Relaxed crystal structures

BaHfGe3O9 (P-6c2), relaxed in r2SCAN:
{"group": "P-6c2", "cell": {"a": 6.942, "c": 10.459}, "sites": [["Ba", "2a", 0, 0, 0], ["Hf", "2c", "1/3", "2/3", 0], ["Ge", "6k", 0.4398, 0.0412, 0.25], ["O", "6k", 0.4, 0.2746, 0.25], ["O", "12l", 0.0995, 0.4078, 0.1109]]}

BaSnGe3O9 (P-6c2), relaxed in r2SCAN:
{"group": "P-6c2", "cell": {"a": 6.936, "c": 10.313}, "sites": [["Ba", "2a", 0, 0, 0], ["Sn", "2c", "1/3", "2/3", 0], ["Ge", "6k", 0.4456, 0.0386, 0.25], ["O", "6k", 0.397, 0.2674, 0.25], ["O", "12l", 0.0992, 0.409, 0.1089]]}

NaBaV3O9 (P-6c2), relaxed in r2SCAN:
{"group": "P-6c2", "cell": {"a": 7.151, "c": 10.705}, "sites": [["Ba", "2a", 0, 0, 0], ["Na", "2c", "1/3", "2/3", 0], ["V", "6k", 0.421, 0.0567, 0.25], ["O", "6k", 0.42, 0.3043, 0.25], ["O", "12l", 0.0761, 0.3666, 0.1236]]}

KCaV3O9 (P-6c2), relaxed in r2SCAN:
{"group": "P-6c2", "cell": {"a": 7.231, "c": 10.737}, "sites": [["K", "2a", 0, 0, 0], ["Ca", "2c", "1/3", "2/3", 0], ["V", "6k", 0.4294, 0.0557, 0.25], ["O", "6k", 0.4205, 0.2969, 0.25], ["O", "12l", 0.0823, 0.3902, 0.124]]}

BaHfGe3O9 (P321), relaxed in r2SCAN:
{"group": "P321", "cell": {"a": 12.143, "c": 4.856}, "sites": [["Ba", "3e", 0.324, 0, 0], ["Hf", "1a", 0, 0, 0], ["Hf", "2d", "1/3", "2/3", 0.1427], ["Ge", "3f", 0.7919, 0, 0.5], ["Ge", "6g", 0.5003, 0.374, 0.374], ["O", "3f", 0.4753, 0, 0.5], ["O", "6g", 0.6068, 0.4337, 0.099], ["O", "6g", 0.1555, 0.0765, 0.2663], ["O", "6g", 0.342, 0.288, 0.2602], ["O", "6g", 0.5088, 0.271, 0.6119]]}
